Relaxed structures: Cmcm Y3Ge4(001) on Fm-3m Au(100)

4 cells of Y3Ge4(001) on 10 of Au(100), with [1-10] along [011]; the film is strained by +2.2% and −4.3% in the plane and +1.1% along its normal. The learned potential PET-MAD placed the film on the substrate, for up to three pairs of terminations. DFT then relaxed up to 6 Å on each side of the interface, with the rest of the substrate held and the rest of the film rigid, and the same atoms of each slab alone.

The interface (60 Au, 32 Ge and 24 Y atoms), relaxed in r2SCAN+rVV10:
116
Lattice="5.8147 0 0 0 14.5368 0 0 0 38.4" pbc="T T F"
Au 1.456 1.448 6.595
Au 4.364 1.448 6.595
Au 1.456 4.355 6.595
Au 4.364 4.355 6.595
Au 1.456 7.262 6.595
Au 4.364 7.262 6.595
Au 1.456 10.17 6.595
Au 4.364 10.17 6.595
Au 1.456 13.077 6.595
Au 4.364 13.077 6.595
Au 0.001 2.9 8.632
Au 2.908 2.9 8.632
Au 0.001 5.807 8.632
Au 2.908 5.807 8.632
Au 0.001 8.715 8.632
Au 2.908 8.715 8.632
Au 0.001 11.622 8.632
Au 2.908 11.622 8.632
Au 0.001 14.529 8.632
Au 2.908 14.529 8.632
Au 1.46 1.457 10.7
Au 4.368 1.457 10.7
Au 1.46 4.364 10.7
Au 4.368 4.364 10.7
Au 1.46 7.271 10.7
Au 4.368 7.271 10.7
Au 1.46 10.179 10.7
Au 4.368 10.179 10.7
Au 1.46 13.086 10.7
Au 4.368 13.086 10.7
Au 0.016 2.839 12.743
Au 2.981 5.751 12.738
Au 0.038 8.791 12.71
Au 2.927 8.752 12.704
Au 5.772 11.698 12.666
Au 0.055 0.019 12.776
Au 2.958 0.014 12.801
Au 2.935 2.865 12.759
Au 5.783 5.758 12.755
Au 2.831 11.724 12.761
Au 1.508 7.223 14.549
Au 4.172 10.304 14.736
Au 1.476 1.478 14.828
Au 1.401 4.333 14.788
Au 4.54 7.496 14.784
Au 1.224 10.512 14.773
Au 4.562 13.02 14.775
Au 4.463 4 14.859
Au 4.358 1.267 15.102
Au 1.554 13.231 15.135
Au 3.208 5.774 16.414
Au 2.462 8.887 16.47
Au 2.555 2.985 16.958
Au 0.603 6.586 17.021
Au 3.488 13.935 17.039
Au 5.54 10.188 17.091
Au 0.394 0.378 17.187
Au 5.242 3.928 17.661
Au 2.282 11.345 17.841
Au 4.035 7.644 18.245
Ge 1.057 2.236 18.904
Y 5.471 12.524 18.855
Y 4.033 1.529 19.034
Y 2.613 5.059 19.126
Y 1.239 8.747 19.149
Ge 4.108 9.93 19.291
Ge 2.47 13.554 19.275
Ge 5.595 5.998 19.376
Ge 5.691 10.427 21.241
Ge 4.229 13.986 21.187
Y 1.159 0.485 21.288
Ge 2.813 3.119 21.282
Y 5.582 3.974 21.29
Ge 1.346 6.753 21.292
Y 4.12 7.71 21.339
Y 2.627 11.375 21.273
Ge 1.253 2.54 23.311
Ge 5.614 6.153 23.295
Ge 4.148 9.838 23.286
Ge 2.68 13.458 23.271
Y 4.104 1.5 23.456
Y 2.671 5.128 23.477
Y 1.2 8.783 23.479
Y 5.545 12.418 23.479
Ge 0.773 0.315 24.848
Ge 5.135 3.949 24.848
Ge 3.681 7.584 24.848
Ge 2.227 11.218 24.848
Y 1.757 2.767 26.233
Y 0.303 6.401 26.233
Y 4.665 10.035 26.233
Y 3.211 13.669 26.233
Ge 4.634 1.707 26.409
Ge 3.18 5.341 26.409
Ge 1.727 8.976 26.409
Ge 0.273 12.61 26.409
Y 0.301 0.183 28.392
Y 4.662 3.818 28.392
Y 3.209 7.452 28.392
Y 1.755 11.086 28.392
Ge 3.02 1.142 28.475
Ge 1.566 4.776 28.475
Ge 0.113 8.41 28.475
Ge 4.474 12.044 28.475
Ge 4.606 1.707 30.425
Ge 3.152 5.341 30.425
Ge 1.698 8.975 30.425
Ge 0.245 12.609 30.425
Y 1.687 2.721 30.667
Y 0.234 6.356 30.667
Y 4.595 9.99 30.667
Y 3.141 13.624 30.667
Ge 0.216 0.151 31.774
Ge 4.577 3.786 31.774
Ge 3.123 7.42 31.774
Ge 1.669 11.054 31.774

The strained slab of Cmcm Y3Ge4(001) alone (32 Ge and 24 Y atoms), relaxed in r2SCAN+rVV10:
56
Lattice="5.8147 0 0 0 14.5368 0 0 0 25.92" pbc="T T F"
Y 4.101 1.542 6.663
Ge 1.301 2.55 6.682
Y 2.647 5.177 6.663
Ge 5.662 6.184 6.683
Y 1.194 8.811 6.663
Ge 4.208 9.818 6.683
Y 5.554 12.445 6.663
Ge 2.755 13.452 6.682
Ge 2.78 3.131 8.7
Ge 1.326 6.765 8.7
Ge 5.687 10.399 8.7
Ge 4.233 14.034 8.7
Y 1.216 0.446 8.759
Y 5.577 4.08 8.759
Y 4.124 7.714 8.759
Y 2.67 11.348 8.759
Ge 1.181 2.532 10.802
Ge 5.542 6.166 10.802
Ge 4.088 9.8 10.802
Ge 2.635 13.435 10.802
Y 4.047 1.5 10.964
Y 2.594 5.134 10.965
Y 1.14 8.768 10.965
Y 5.501 12.402 10.965
Ge 0.708 0.303 12.337
Ge 5.069 3.937 12.337
Ge 3.615 7.571 12.337
Ge 2.162 11.206 12.337
Y 1.692 2.755 13.722
Y 0.238 6.389 13.722
Y 4.599 10.023 13.722
Y 3.145 13.657 13.722
Ge 4.569 1.695 13.897
Ge 3.115 5.329 13.897
Ge 1.661 8.964 13.897
Ge 0.208 12.598 13.897
Y 0.236 0.171 15.88
Y 4.597 3.805 15.88
Y 3.143 7.44 15.88
Y 1.69 11.074 15.88
Ge 2.955 1.13 15.963
Ge 1.501 4.764 15.963
Ge 0.047 8.398 15.963
Ge 4.408 12.032 15.963
Ge 4.54 1.695 17.913
Ge 3.087 5.329 17.913
Ge 1.633 8.963 17.913
Ge 0.179 12.597 17.913
Y 1.622 2.709 18.155
Y 0.168 6.344 18.155
Y 4.529 9.978 18.155
Y 3.075 13.612 18.155
Ge 0.15 0.139 19.262
Ge 4.511 3.774 19.262
Ge 3.058 7.408 19.262
Ge 1.604 11.042 19.262

The interface (60 Au, 32 Ge and 24 Y atoms), relaxed in r2SCAN+rVV10:
116
Lattice="5.8147 0 0 0 14.5368 0 0 0 38.4" pbc="T T F"
Au 1.456 1.448 6.731
Au 4.364 1.448 6.731
Au 1.456 4.355 6.731
Au 4.364 4.355 6.731
Au 1.456 7.262 6.731
Au 4.364 7.262 6.731
Au 1.456 10.17 6.731
Au 4.364 10.17 6.731
Au 1.456 13.077 6.731
Au 4.364 13.077 6.731
Au 0.001 2.9 8.767
Au 2.908 2.9 8.767
Au 0.001 5.807 8.767
Au 2.908 5.807 8.767
Au 0.001 8.715 8.767
Au 2.908 8.715 8.767
Au 0.001 11.622 8.767
Au 2.908 11.622 8.767
Au 0.001 14.529 8.767
Au 2.908 14.529 8.767
Au 1.46 1.457 10.835
Au 4.368 1.457 10.835
Au 1.46 4.364 10.835
Au 4.368 4.364 10.835
Au 1.46 7.271 10.835
Au 4.368 7.271 10.835
Au 1.46 10.179 10.835
Au 4.368 10.179 10.835
Au 1.46 13.086 10.835
Au 4.368 13.086 10.835
Au 0.017 2.958 12.847
Au 2.873 11.564 12.829
Au 0.036 14.495 12.841
Au 2.94 2.941 12.854
Au 2.933 5.898 12.893
Au 5.799 5.913 12.894
Au 0.046 8.752 12.942
Au 5.79 11.539 12.878
Au 2.897 14.535 12.852
Au 2.963 8.749 12.953
Au 4.285 12.937 14.72
Au 4.501 1.412 14.785
Au 1.454 4.441 14.795
Au 1.477 1.484 14.877
Au 4.343 4.448 14.934
Au 1.324 13.007 14.924
Au 1.547 7.31 15.041
Au 4.431 7.494 15.032
Au 1.525 10.226 14.97
Au 4.277 10.306 15.751
Au 3 14.433 16.617
Au 3.248 2.649 16.926
Au 0.308 3.152 16.904
Au 2.508 5.457 17.12
Au 5.516 5.911 17.114
Au 0.445 8.852 17.125
Au 5.316 12.713 17.192
Au 2.486 11.806 17.459
Au 3.454 8.2 17.619
Au 0.83 0.727 18.137
Ge 2.03 9.841 18.999
Ge 4.955 2.529 19.082
Ge 3.976 5.957 19.201
Y 4.931 10.555 19.233
Ge 0.99 12.966 19.241
Y 2.106 3.427 19.422
Y 1.062 7.081 19.435
Y 3.832 14.288 19.376
Ge 1.592 1.036 21.048
Ge 4.466 8.251 20.967
Ge 0.139 4.746 21.073
Ge 3.173 12.005 21.165
Y 4.822 2.237 22.133
Y 1.926 9.506 22.122
Y 3.355 5.832 22.193
Y 0.473 13.077 22.176
Ge 1.948 3.258 22.41
Ge 0.483 6.938 22.397
Ge 4.885 10.489 22.382
Ge 3.413 14.21 22.392
Ge 4.932 0.153 24.406
Y 1.873 1.143 24.405
Ge 3.478 3.788 24.406
Y 0.419 4.777 24.405
Ge 2.025 7.422 24.406
Y 4.78 8.411 24.405
Ge 0.571 11.056 24.406
Y 3.326 12.046 24.405
Ge 1.906 3.258 26.436
Ge 0.453 6.893 26.436
Ge 4.814 10.527 26.436
Ge 3.36 14.161 26.436
Y 4.778 2.202 26.609
Y 3.324 5.836 26.609
Y 1.871 9.47 26.609
Y 0.417 13.105 26.609
Ge 1.381 0.999 28.018
Ge 5.742 4.633 28.018
Ge 4.289 8.267 28.018
Ge 2.835 11.901 28.018
Y 2.355 3.431 29.381
Y 0.901 7.065 29.381
Y 5.262 10.699 29.381
Y 3.809 14.334 29.381
Ge 5.228 2.385 29.568
Ge 3.775 6.019 29.568
Ge 2.321 9.653 29.568
Ge 0.867 13.287 29.568
Y 0.881 0.852 31.569
Ge 3.813 1.868 31.644
Y 5.242 4.486 31.569
Ge 2.36 5.502 31.644
Y 3.788 8.12 31.569
Ge 0.906 9.136 31.644
Y 2.335 11.755 31.569
Ge 5.267 12.77 31.644

The strained slab of Cmcm Y3Ge4(001) alone (32 Ge and 24 Y atoms), relaxed in r2SCAN+rVV10:
56
Lattice="5.8147 0 0 0 14.5368 0 0 0 25.92" pbc="T T F"
Ge 4.94 2.278 6.642
Ge 3.486 5.913 6.643
Ge 2.035 9.547 6.643
Ge 0.581 13.181 6.643
Y 2.186 3.368 7.198
Y 0.733 7.002 7.198
Y 5.093 10.636 7.198
Y 3.639 14.27 7.198
Ge 0.851 0.83 7.807
Ge 5.212 4.463 7.807
Ge 3.759 8.098 7.81
Ge 2.305 11.732 7.81
Y 4.827 2.221 9.814
Y 3.373 5.855 9.814
Y 1.919 9.489 9.815
Y 0.466 13.123 9.814
Ge 1.989 3.262 10.099
Ge 0.535 6.896 10.099
Ge 4.896 10.53 10.099
Ge 3.443 14.164 10.099
Ge 4.967 0.168 12.044
Y 1.907 1.158 12.042
Ge 3.513 3.803 12.044
Y 0.454 4.792 12.042
Ge 2.059 7.437 12.044
Y 4.815 8.426 12.042
Ge 0.606 11.071 12.044
Y 3.361 12.06 12.042
Ge 1.941 3.273 14.073
Ge 0.487 6.908 14.073
Ge 4.848 10.542 14.073
Ge 3.395 14.176 14.073
Y 4.813 2.217 14.247
Y 3.359 5.851 14.247
Y 1.905 9.485 14.247
Y 0.452 13.12 14.247
Ge 1.416 1.014 15.656
Ge 5.777 4.648 15.656
Ge 4.323 8.282 15.656
Ge 2.87 11.916 15.656
Y 2.39 3.446 17.019
Y 0.936 7.08 17.019
Y 5.297 10.714 17.019
Y 3.843 14.349 17.019
Ge 5.263 2.4 17.205
Ge 3.809 6.034 17.205
Ge 2.356 9.668 17.205
Ge 0.902 13.302 17.205
Y 0.916 0.867 19.207
Y 5.277 4.501 19.207
Y 3.823 8.135 19.207
Y 2.369 11.77 19.207
Ge 3.848 1.883 19.281
Ge 2.394 5.517 19.281
Ge 0.941 9.151 19.281
Ge 5.302 12.785 19.281

The interface (60 Au, 32 Ge and 24 Y atoms), relaxed in r2SCAN+rVV10:
116
Lattice="5.8147 0 0 0 14.5368 0 0 0 38.4" pbc="T T F"
Au 1.456 1.448 6.845
Au 4.364 1.448 6.845
Au 1.456 4.355 6.845
Au 4.364 4.355 6.845
Au 1.456 7.262 6.845
Au 4.364 7.262 6.845
Au 1.456 10.17 6.845
Au 4.364 10.17 6.845
Au 1.456 13.077 6.845
Au 4.364 13.077 6.845
Au 0.001 2.9 8.882
Au 2.908 2.9 8.882
Au 0.001 5.807 8.882
Au 2.908 5.807 8.882
Au 0.001 8.715 8.882
Au 2.908 8.715 8.882
Au 0.001 11.622 8.882
Au 2.908 11.622 8.882
Au 0.001 14.529 8.882
Au 2.908 14.529 8.882
Au 1.46 1.457 10.95
Au 4.368 1.457 10.95
Au 1.46 4.364 10.95
Au 4.368 4.364 10.95
Au 1.46 7.271 10.95
Au 4.368 7.271 10.95
Au 1.46 10.179 10.95
Au 4.368 10.179 10.95
Au 1.46 13.086 10.95
Au 4.368 13.086 10.95
Au 0.019 2.935 12.962
Au 2.892 2.94 12.974
Au 5.806 5.838 13.008
Au 2.897 5.853 13.011
Au 0.031 8.721 13.02
Au 2.892 8.72 13.021
Au 2.894 11.597 12.998
Au 5.807 11.593 12.983
Au 0.018 14.531 12.951
Au 2.915 14.533 12.975
Au 4.412 1.471 14.861
Au 1.416 13.082 14.912
Au 1.417 4.377 14.997
Au 4.399 7.264 15.046
Au 4.359 10.163 14.993
Au 1.488 1.476 15.117
Au 4.3 4.338 15.063
Au 4.332 13.069 15.066
Au 1.438 7.317 15.152
Au 1.456 10.179 15.237
Au 3.396 0.378 17.089
Au 0.028 5.529 17.09
Au 5.404 2.556 17.19
Au 2.675 3.179 17.226
Au 2.859 5.949 17.211
Au 3.256 8.763 17.164
Au 5.443 11.497 17.205
Au 2.414 12.044 17.227
Au 0.315 14.301 17.181
Au 0.448 8.704 17.507
Ge 4.792 7.027 18.787
Ge 3.701 10.675 18.943
Ge 0.933 3.413 19.099
Ge 2.152 14.204 19.07
Y 3.848 4.444 19.825
Y 5.202 0.845 19.882
Y 2.373 8.097 20.002
Y 0.897 11.721 19.955
Ge 0.962 5.607 20.231
Ge 5.396 9.131 20.25
Ge 3.915 12.812 20.34
Ge 2.429 1.846 20.365
Ge 3.962 2.423 22.249
Ge 2.536 5.994 22.249
Y 0.885 3.404 22.28
Y 5.258 7.003 22.259
Ge 1.074 9.681 22.268
Y 3.816 10.642 22.266
Ge 5.41 13.32 22.284
Y 2.332 14.263 22.327
Ge 2.398 1.858 24.307
Ge 0.945 5.492 24.307
Ge 5.306 9.127 24.307
Ge 3.852 12.761 24.307
Y 5.27 0.802 24.481
Y 3.817 4.436 24.481
Y 2.363 8.07 24.481
Y 0.909 11.704 24.481
Ge 0.439 3.245 25.865
Ge 4.8 6.88 25.865
Ge 3.347 10.514 25.865
Ge 1.893 14.148 25.865
Y 2.878 2.043 27.255
Y 1.424 5.678 27.255
Y 5.785 9.312 27.255
Y 4.331 12.946 27.255
Ge 5.755 0.997 27.393
Ge 4.301 4.631 27.393
Ge 2.848 8.265 27.393
Ge 1.394 11.9 27.393
Y 5.739 3.091 29.447
Y 4.285 6.726 29.447
Y 2.832 10.36 29.447
Y 1.378 13.994 29.447
Ge 4.168 0.429 29.482
Ge 2.714 4.063 29.482
Ge 1.261 7.697 29.482
Ge 5.622 11.331 29.482
Ge 5.669 0.988 31.526
Y 2.887 2.027 31.543
Ge 4.215 4.622 31.526
Y 1.434 5.661 31.543
Ge 2.761 8.256 31.526
Y 5.795 9.296 31.543
Ge 1.308 11.89 31.526
Y 4.341 12.93 31.543

The strained slab of Cmcm Y3Ge4(001) alone (32 Ge and 24 Y atoms), relaxed in r2SCAN+rVV10:
56
Lattice="5.8147 0 0 0 14.5368 0 0 0 25.6" pbc="T T F"
Ge 0.621 3.327 6.646
Ge 4.982 6.961 6.646
Ge 3.529 10.595 6.646
Ge 2.075 14.229 6.646
Ge 2.45 1.915 7.606
Ge 0.996 5.55 7.606
Ge 5.357 9.184 7.606
Ge 3.904 12.818 7.606
Y 5.265 0.837 7.695
Y 3.811 4.471 7.695
Y 2.357 8.105 7.695
Y 0.904 11.74 7.695
Ge 3.916 2.401 9.845
Ge 2.462 6.036 9.845
Ge 1.008 9.67 9.845
Ge 5.369 13.304 9.845
Y 0.863 3.389 9.861
Y 5.224 7.024 9.861
Y 3.77 10.658 9.861
Y 2.316 14.292 9.861
Ge 2.374 1.872 11.863
Ge 0.92 5.506 11.863
Ge 5.281 9.14 11.863
Ge 3.827 12.775 11.863
Y 5.246 0.816 12.036
Y 3.792 4.45 12.036
Y 2.338 8.084 12.036
Y 0.885 11.718 12.036
Ge 0.415 3.259 13.42
Ge 4.776 6.894 13.42
Ge 3.322 10.528 13.42
Ge 1.868 14.162 13.42
Y 2.853 2.057 14.81
Y 1.399 5.692 14.81
Y 5.761 9.326 14.81
Y 4.307 12.96 14.81
Ge 5.731 1.011 14.949
Ge 4.277 4.645 14.949
Ge 2.823 8.279 14.949
Ge 1.37 11.914 14.949
Ge 4.144 0.443 17.038
Y 5.715 3.105 17.003
Ge 2.69 4.077 17.038
Y 4.261 6.74 17.003
Ge 1.236 7.711 17.038
Y 2.807 10.374 17.003
Ge 5.597 11.345 17.038
Y 1.354 14.008 17.003
Ge 5.644 1.002 19.081
Y 2.863 2.041 19.099
Ge 4.191 4.636 19.081
Y 1.409 5.675 19.099
Ge 2.737 8.27 19.081
Y 5.77 9.309 19.099
Ge 1.283 11.905 19.081
Y 4.316 12.944 19.099
